Relaxed crystal structures

LaY (Fd-3m), relaxed in r2SCAN:
{"group": "Fd-3m", "origin": 2, "cell": {"a": 10.377}, "sites": [["Y", "16c", 0, 0, 0], ["La", "16d", 0.5, 0.5, 0.5]]}

YMg (Fd-3m), relaxed in r2SCAN:
{"group": "Fd-3m", "origin": 2, "cell": {"a": 7.649}, "sites": [["Y", "8a", 0.125, 0.125, 0.125], ["Mg", "8b", 0.375, 0.375, 0.375]]}
